Relaxed structures: amorphous Si56Ba31Zr13 oxynitride with 14% N

A learned potential made each cell by melting and quenching, and DFT then relaxed it at 0 K.

A cell of the glass, with its volume free (Ba12N8O52Si21Zr5), relaxed in r2SCAN+rVV10:
98
Lattice="11.4912 0 0 0 11.4912 0 0 0 11.4912" pbc="T T T"
Si 8.839 6.35 0.023
O 5.715 9.019 0.063
O 9.148 0.081 0.293
Ba 2.46 1.377 0.494
Si 3.986 4.774 0.546
O 4.697 6.221 0.739
Si 4.274 9.7 0.719
Ba 10.921 9.86 0.744
O 7.678 7.149 0.816
O 4.476 11.25 0.775
O 0.059 2.335 0.928
O 5.142 3.589 0.877
O 9.253 5.082 0.908
O 2.75 4.347 1.503
Zr 6.035 7.566 1.826
Ba 7.12 0.052 1.951
O 4.334 8.821 2.088
Si 5.401 2.935 2.384
Si 11.327 2.037 2.462
O 0.992 6.768 2.452
O 1.268 10.368 2.482
O 4.311 1.737 2.602
O 9.694 8.78 2.599
O 6.873 2.467 2.688
O 10.246 0.803 2.751
Zr 1.818 5.222 3.097
Ba 9.885 6.204 3.073
O 7.06 8.948 3.083
N 1.297 1.54 3.154
O 10.808 3.382 3.29
O 6.002 6.319 3.372
O 4.864 3.931 3.59
Si 8.612 9.064 3.726
Si 1.218 11.425 3.696
Ba 2.361 8.551 3.844
O 3.449 6.15 3.874
Zr 3.138 1.873 4.238
Si 4.887 5.452 4.203
O 8.691 10.682 4.183
Si 9.877 0.332 4.308
O 2.656 11.391 4.525
O 2.196 3.659 4.682
Si 10.072 3.212 4.786
N 11.399 11.119 4.836
O 0.638 5.596 4.86
O 8.725 7.974 4.916
O 9.081 4.462 4.969
N 9.348 1.716 5.11
Ba 6.833 3.159 5.632
O 5.363 5.393 5.711
Si 1.196 4.338 5.8
Ba 6.383 7.782 5.768
O 11.302 3.391 5.926
O 4.14 1.944 5.958
O 1.639 9.679 6.391
Si 0.143 10.454 6.4
Ba 10.329 6.122 6.787
O 10.367 9.544 6.786
O 4.446 9.852 6.767
O 7.158 9.883 7.212
N 1.772 4.781 7.271
Si 2.92 10.14 7.355
Si 4.114 1.395 7.515
O 0.253 0.095 7.587
Ba 9.852 1.839 7.74
O 8.021 7.089 7.718
Si 5.753 10.574 7.682
N 2.825 0.272 7.843
N 5.656 0.74 7.786
O 8.285 4.378 7.887
Zr 8.916 9.096 8.195
O 3.811 2.692 8.483
Si 7.663 5.721 8.582
O 2.7 9.095 8.625
Si 1.349 0.589 8.791
O 10.445 7.801 8.817
O 6.095 5.557 8.883
Zr 2.121 3.868 8.956
O 5.421 9.713 9.098
O 9.188 10.948 9.108
N 0.994 2.203 9.183
Ba 4.253 7.031 9.586
Ba 6.089 3.021 9.722
O 0.338 5.626 9.776
O 8.387 1.845 9.907
O 7.799 8.794 9.929
O 8.448 5.795 10.038
Si 11.281 7.122 10.038
Si 1.967 9.482 10.069
N 1.338 11.009 10.122
Si 8.502 0.292 10.349
Si 6.537 9.686 10.282
O 0.973 8.213 10.41
O 3.518 4.599 10.487
O 6.93 11.232 10.6
Ba 10.268 3.539 10.745
O 3.126 9.144 11.203
O 10.224 7.254 11.324

A cell of the glass, with its volume free (Ba12N8O52Si21Zr5), relaxed in r2SCAN+rVV10:
98
Lattice="11.6628 0 0 0 11.6628 0 0 0 11.6628" pbc="T T T"
O 10.885 2.364 0.092
Ba 7.861 7.407 0.116
Si 7.731 2.961 0.159
O 3.994 10.362 0.21
O 6.194 2.697 0.587
O 7.8 10.3 0.805
Si 8.081 0.267 0.946
N 9.824 0.022 1.05
Si 9.525 9.995 1.125
O 2.021 8.913 1.243
O 1.4 2.095 1.424
Si 5.295 5.574 1.419
O 8.633 3.332 1.481
N 0.494 6.883 1.505
Si 3.176 10.095 1.532
Si 11.531 2.659 1.558
O 3.856 1.708 1.674
O 9.563 5.916 1.695
O 4.493 7.013 1.679
O 0.012 4.249 1.893
O 6.786 5.887 1.985
O 4.627 4.326 2.238
Si 11.106 5.779 2.164
O 7.307 0.875 2.255
O 2.35 11.337 2.256
Si 2.48 1.308 2.38
Zr 5.57 2.434 2.52
Si 1.318 7.99 2.468
O 9.498 9.454 2.685
O 10.874 1.923 2.826
O 4.071 9.409 2.752
Zr 8.238 4.99 3.019
Si 4.168 7.788 3.116
Zr 8.872 2.08 3.286
O 2.581 7.347 3.35
N 0.477 8.901 3.55
O 7.03 3.391 3.553
O 11.031 5.981 3.823
O 2.272 1.745 3.941
Si 10.577 9.278 3.92
O 9.465 3.733 4.13
O 5.176 7.4 4.249
O 5.105 1.421 4.281
O 8.39 6.17 4.663
O 10.634 10.672 4.764
O 8.856 0.897 4.858
Ba 0.116 3.352 5.012
Si 9.938 6.534 5
O 10.002 8.168 4.984
Ba 1.683 10.792 4.993
Ba 6.725 10.903 5.238
Zr 3.69 1.942 5.633
Si 9.946 0.101 5.818
Ba 1.413 7.299 5.794
Ba 5.57 5.761 6.048
O 3.443 9.027 6.084
O 2.95 5.291 6.206
O 11.19 1.022 6.294
O 10.583 5.907 6.314
O 3.18 0.417 6.525
O 2.03 2.935 6.811
O 8.994 11.009 6.852
O 4.947 2.822 7.025
Si 4.434 9.288 7.305
Si 2.392 4.404 7.416
O 5.507 10.484 7.357
O 5.338 7.903 7.643
O 0.904 9.845 7.6
O 8.128 7.947 8.117
O 1.048 5.024 8.16
Ba 1.226 0.836 8.408
O 1.915 7.45 8.401
Ba 9.321 5.552 8.472
Si 4.509 2.935 8.586
O 3.465 4.235 8.647
Si 6.648 7.661 8.708
Si 1.832 9.09 8.667
O 3.432 9.555 8.664
Ba 9.956 9.669 8.729
N 6.648 5.983 9.007
O 3.769 1.711 9.324
Si 1.066 6.261 9.282
O 5.742 3.428 9.511
N 11.222 6.873 9.737
Ba 5.407 11.287 9.925
O 10.678 0.396 9.957
O 6.307 8.609 10.001
Si 6.283 4.849 10.169
O 1.325 9.268 10.192
O 1.971 5.963 10.58
O 7.777 4.247 10.781
Ba 3.914 7.736 10.782
Si 10.052 1.008 11.274
N 8.283 1.394 11.276
Zr 0.163 7.977 11.344
N 5.293 5.425 11.413
Ba 3.159 3.68 11.467
N 10.109 8.948 11.66

A cell of the glass, with its volume free (Ba12N10O53Si23Zr5), relaxed in r2SCAN+rVV10:
103
Lattice="11.5565 0 0 0 11.5565 0 0 0 11.5565" pbc="T T T"
N 9.532 3.292 0.098
O 3.106 8.636 0.163
Si 8.552 4.679 0.335
O 9.492 6.065 0.31
Ba 7.291 1.687 0.441
Zr 1.322 7.806 0.392
O 5.541 6.582 0.456
Ba 8.845 8.831 1.052
Ba 4.27 4.241 1.222
Ba 0.793 11.329 1.44
O 2.514 1.71 1.625
O 5.129 1.764 1.706
Ba 0.398 3.769 1.669
O 1.746 6.267 1.66
O 7.844 4.475 1.797
O 5.214 8.824 1.815
O 8.409 11.496 1.78
Si 5.696 7.256 1.954
O 0.7 8.868 2.059
O 3.725 10.986 2.119
Si 3.834 1.074 2.355
N 7.28 7.255 2.468
O 4.54 6.413 2.794
O 10.678 0.976 2.867
Si 4.278 9.619 2.864
Si 9.325 0.113 3.07
O 2.511 4.253 3.327
Si 8.524 4.34 3.297
O 10.126 4.447 3.311
Zr 2.608 6.577 3.45
N 2.997 8.71 3.517
O 9.633 10.061 3.484
Si 1.279 8.977 3.613
O 7.878 2.891 3.732
O 3.883 1.197 3.996
Si 7.488 6.971 4.102
O 5.27 10.068 4.119
O 0.976 10.425 4.245
O 0.851 7.528 4.253
O 7.894 5.384 4.395
O 8.775 0.652 4.539
O 8.996 7.687 4.538
Si 9.095 9.282 4.813
Si 2.91 4.141 4.888
Si 8.305 2.116 5.111
N 6.271 7.534 5.106
O 4.505 3.895 5.17
Si 6.142 9.185 5.261
O 7.659 9.871 5.286
Ba 11.385 1.067 5.4
Zr 5.05 2.002 5.422
O 2.53 5.646 5.383
Ba 10.969 5.707 5.635
O 2.108 2.936 5.685
O 9.45 2.851 5.942
Ba 3.048 10.619 5.933
O 6.971 1.93 6.03
O 10.241 9.495 5.964
O 5.326 9.544 6.621
Ba 4.401 6.874 6.873
N 4.038 1.482 7.032
O 2.259 8.595 7.056
Si 2.704 2.497 7.213
Si 10.048 9.831 7.532
O 0.308 3.818 7.561
O 9.683 11.437 7.588
O 1.406 1.522 7.819
O 0.643 6.727 7.983
O 8.667 9.07 8.02
N 2.893 3.836 8.213
Ba 7.856 3.813 8.17
Si 1.171 8.269 8.163
N 11.452 9.469 8.426
O 7.559 6.602 8.45
Si 0.284 2.517 8.55
Ba 6.214 10.509 8.699
O 5.27 5.163 8.827
N 10.233 2.066 8.992
Si 9.356 0.622 9.055
Zr 1.194 5.04 9.115
Si 8.368 7.851 9.059
O 7.821 0.956 9.377
Si 4.001 4.281 9.419
N 10.181 4.848 9.436
O 4.634 7.859 9.526
O 1.969 8.313 9.632
O 9.795 7.528 9.729
O 3.889 10.352 9.752
Si 11.376 10.21 10.031
Zr 6.122 6.536 10.132
Si 3.486 8.85 10.141
O 9.874 10.971 10.079
N 0.633 3.154 10.152
Si 10.427 3.353 10.244
Ba 2.994 1.126 10.321
O 2.974 5.297 10.25
O 7.358 8.341 10.253
O 0.908 11.326 10.343
O 4.609 3.153 10.395
Si 10.325 6.167 10.423
O 7.358 4.87 10.796
O 0.355 6.293 10.817
O 11.353 9.141 11.261

A cell of the glass, with its volume free (Ba12N8O52Si21Zr5), relaxed in r2SCAN+rVV10:
98
Lattice="11.4603 0 0 0 11.4603 0 0 0 11.4603" pbc="T T T"
O 8.443 1.443 0.112
O 11.31 0.359 0.235
O 4.393 2.708 0.295
Si 2.766 3.145 0.282
Ba 1.233 6.64 0.294
O 8.996 4.504 0.556
N 1.734 1.997 0.933
O 3.517 8.617 0.9
N 10.208 8.887 0.939
Zr 9.637 11.229 0.867
O 6.128 4.517 1.04
O 2.646 4.619 0.952
O 7.493 10.235 1.253
Ba 1.957 10.91 1.432
Ba 8.092 6.78 1.493
O 5.673 7.323 1.979
Ba 0.008 3.506 2.118
O 11.008 5.976 2.191
Si 4.472 8.308 2.292
Ba 7.683 2.981 2.357
O 9.747 1.467 2.45
O 1.015 8.564 2.545
Si 10.853 8.976 2.478
O 5.163 9.837 2.658
Si 6.73 10.309 2.658
N 10.746 10.593 2.881
Ba 4.461 5.187 3.001
N 3.442 7.663 3.412
O 6.828 0.353 3.455
O 2.589 0.484 3.644
Si 10.371 0.543 3.608
Si 10.98 6.466 3.706
O 10.214 7.956 3.67
O 7.599 5.323 3.95
Si 1.91 8.068 3.924
O 7.648 9.65 3.897
O 2.156 3.196 4
O 1.012 6.688 4.315
O 0.13 1.417 4.365
Si 1.774 1.602 4.359
O 10.181 5.429 4.686
Si 7.75 11.119 4.743
O 9.255 0.329 4.797
Si 8.612 5.066 5.17
N 1.766 9.173 5.178
Ba 4.338 11.233 5.379
Si 2.894 3.403 5.526
O 4.455 3.598 5.471
O 8.566 3.525 5.685
O 2.3 1.86 5.951
Ba 10.698 9.39 6.157
N 7.088 11 6.205
O 2.04 4.535 6.264
O 8.42 5.974 6.577
Si 2.507 8.735 6.615
O 4.069 9.092 6.75
Ba 10.504 2.378 6.863
O 2.181 7.16 6.984
Ba 6.39 8.126 6.98
Si 1.762 5.672 7.388
Ba 6.44 3.719 7.467
O 5.479 1.115 7.602
O 0.164 5.504 7.642
O 10.046 11.276 7.556
Si 6.794 0.149 7.744
O 1.663 9.612 7.771
O 5.146 6.178 8.04
Zr 9.813 6.074 8.169
O 9.877 8.015 8.25
O 6.557 10.202 8.592
O 2.652 5.282 8.685
N 7.919 1.083 8.751
Si 9.495 0.299 8.985
O 9.129 4.406 9.188
Si 4.094 5.869 9.193
O 10.463 1.569 9.337
Si 1.64 9.98 9.352
O 1.511 0.12 9.546
Ba 4.018 0.917 9.612
O 3.155 9.728 10.028
O 2.399 2.917 10.112
O 4.795 4.745 10.13
O 0.658 8.988 10.142
O 3.548 7.097 10.166
N 9.239 10.558 10.207
O 6.547 2.918 10.289
O 10.331 6.252 10.337
Zr 10.023 8.601 10.345
Si 7.346 1.469 10.384
Zr 0.654 1.856 10.533
O 8.083 8.083 10.534
Zr 7.114 9.85 10.529
Si 9.856 4.636 10.677
O 5.507 8.742 10.71
O 6.237 0.341 10.775
Si 3.966 8.531 10.787
O 11.228 3.771 10.886
Si 5.509 3.805 11.231

A cell of the glass, with its volume free (Ba12N8O52Si21Zr5), relaxed in r2SCAN+rVV10:
98
Lattice="11.509 0 0 0 11.509 0 0 0 11.509" pbc="T T T"
O 11.5 5.128 0.14
O 11.003 1.508 0.305
Zr 5.494 10.508 0.294
Si 2.373 0.721 0.351
Ba 10.732 10.094 0.45
Si 7.964 8.092 0.471
O 0.723 7.719 0.588
Ba 7.822 4.631 0.792
O 5.043 6.223 1.013
O 6.444 0.502 1.142
Si 9.621 1.888 1.085
O 6.974 9.224 1.085
Si 3.48 5.615 1.249
O 3.658 4.058 1.581
O 8.466 7.093 1.672
O 9.767 3.337 1.805
N 2.358 0.72 2.035
Ba 0.925 3.495 2.013
O 4.379 10.261 2.043
N 9.12 0.646 2.119
O 1.779 9.615 2.115
Si 7.445 0.873 2.436
O 2.801 6.543 2.407
Si 2.893 10.7 2.551
O 7.053 2.481 2.659
Zr 1.097 7.752 2.719
O 10.685 8.803 2.726
O 11.328 6.214 3.057
Ba 5.255 8.032 3.121
Ba 4.585 1.847 3.442
Zr 9.651 7.2 3.389
Ba 11.5 11.215 3.598
O 6.969 0.091 3.791
O 11.448 2.294 4.134
O 2.911 10.728 4.202
Ba 8.949 3.051 4.398
O 7.496 7.694 4.397
O 8.924 5.577 4.581
N 1.321 8.566 4.767
O 6.398 5.254 4.914
Si 7.652 6.314 5.283
O 10.1 8.024 5.279
O 4.096 8.63 5.321
O 4.52 3.351 5.421
Si 2.714 9.486 5.359
Ba 8.101 10.068 5.465
Si 0.588 2.254 5.599
O 2.092 2.786 5.698
Si 0.04 8.438 5.884
O 0.507 0.677 6.027
Si 5.699 4.267 6.004
O 11.117 9.936 6.509
O 11.072 3.064 6.637
O 6.828 3.154 6.593
O 7.581 6.596 6.845
N 2.33 10.193 6.84
Si 0.851 10.936 7.043
O 4.853 5.074 7.122
Zr 3.251 3.61 7.222
O 0.316 7.521 7.214
N 1.385 4.968 7.392
Ba 5.201 7.655 7.427
O 6.692 0.508 7.507
Si 6.359 2.102 7.789
Si 0.47 3.671 7.877
O 7.365 9.531 7.908
O 4.791 2.322 8.093
Si 1.234 6.494 8.126
O 1.494 2.441 8.316
N 2.739 7.061 8.647
Ba 9.182 7.565 8.603
O 0.605 11.305 8.597
Si 6.87 10.83 8.711
O 7.301 2.426 9.111
O 9.969 1.447 9.234
O 3.357 4.315 9.22
O 11.145 3.774 9.299
Ba 2.816 9.784 9.449
N 0.253 6.413 9.602
O 5.56 10.557 9.615
Si 3.343 5.864 9.668
Si 8.494 1.516 9.839
O 7.939 11.48 9.788
Zr 0.421 1.414 9.864
O 4.953 6.228 9.9
Si 10.736 5.109 10.167
O 9.182 5.351 10.193
Ba 4.593 2.749 10.77
O 6.98 7.125 11.047
O 9.082 8.605 10.976
O 1.32 11.291 11.011
O 2.041 2.171 11.156
Si 0.985 6.434 11.194
Si 5.366 7.141 11.175
O 4.652 8.561 11.24
O 3.853 0.249 11.286
O 8.501 2.148 11.342
N 2.635 5.938 11.268

A cell of the glass, with its volume free (Ba11N8O51Si21Zr5), relaxed in r2SCAN+rVV10:
96
Lattice="11.3814 0 0 0 11.3814 0 0 0 11.3814" pbc="T T T"
O 9.778 1.759 0.014
O 7.129 7.339 0.285
Si 6.264 8.691 0.297
Zr 3.486 3.471 0.353
N 1.825 2.143 0.485
O 7.248 9.995 0.617
O 11.267 11.204 0.798
Ba 9.594 8.655 0.97
Ba 2.099 9.262 0.976
O 7.646 2.531 1.346
O 2.386 4.914 1.377
O 5.035 8.611 1.429
Si 9.172 2.01 1.545
Zr 0.648 1.557 2.012
Ba 7.531 5.241 2.047
O 9.839 6.273 2.052
O 10.369 2.836 2.213
O 4.176 2.994 2.309
O 1.954 11.324 2.445
O 9.083 0.663 2.455
O 3.085 7.154 2.559
Si 2.302 5.715 2.749
Si 4.635 7.663 2.741
O 5.598 6.488 3.053
O 0.85 6.177 3.317
Ba 6.751 10.652 3.349
O 1.637 2.673 3.354
Si 3.158 3.152 3.511
Si 10.567 6.074 3.453
N 9.378 9.792 3.529
O 4.418 8.918 3.845
Si 9.791 11.369 3.84
O 3.025 4.763 3.922
Si 1.456 10.903 3.918
O 1.643 9.192 4.07
N 0.03 0.354 4.208
O 10.289 4.823 4.417
O 10.13 7.372 4.419
O 7.529 5.845 4.839
O 7.59 8.487 4.839
Si 9.283 8.755 4.833
Si 3.157 9.358 4.78
O 3.686 2.366 4.873
N 2.905 11.034 4.896
O 8.752 0.619 4.989
O 8.046 3.203 5.192
Ba 5.563 4.33 5.538
Ba 0.659 3.339 5.744
Si 7.125 7.167 5.735
Si 3.546 0.947 5.758
O 5.14 0.552 6.041
Si 8.553 1.914 6.004
Zr 8.938 5.025 6.214
N 5.557 6.981 6.229
O 3.26 8.563 6.192
Ba 0.554 7.256 6.308
N 9.852 9.183 6.372
O 2.986 5.974 6.598
O 9.923 2.123 6.846
Si 4.059 7.185 6.785
N 8.249 7.032 7.024
N 2.624 1.14 7.139
O 7.388 1.446 7.072
O 10.701 5.025 7.15
Ba 11.245 11.193 7.343
Si 5.869 1.116 7.432
O 7.822 4.346 7.679
Si 9.03 8.406 7.657
O 4.928 2.445 7.818
O 2.517 3.759 7.861
Si 3.263 2.346 8.111
O 3.985 7.259 8.45
O 1.059 9.052 8.384
O 7.987 9.348 8.519
O 5.821 11.354 8.547
Zr 2.707 5.609 8.739
Ba 3.642 9.918 8.684
O 10.13 7.846 8.791
O 1.016 6.535 9.128
Ba 9.721 3.558 9.193
Ba 6.662 6.155 9.185
Si 0.286 8.02 9.371
O 3.034 2.012 9.691
O 0.38 0.979 9.835
Zr 7.317 10.7 9.872
O 9.496 10.87 10.075
O 5.701 9.2 10.244
O 3.689 4.908 10.258
O 7.302 1.314 10.371
Si 1.934 1.1 10.552
O 2.537 11.014 10.645
O 7.623 4.065 10.661
Si 10.549 0.403 10.858
O 0.294 8.349 10.929
Si 6.937 2.689 11.16
O 5.354 2.845 11.353
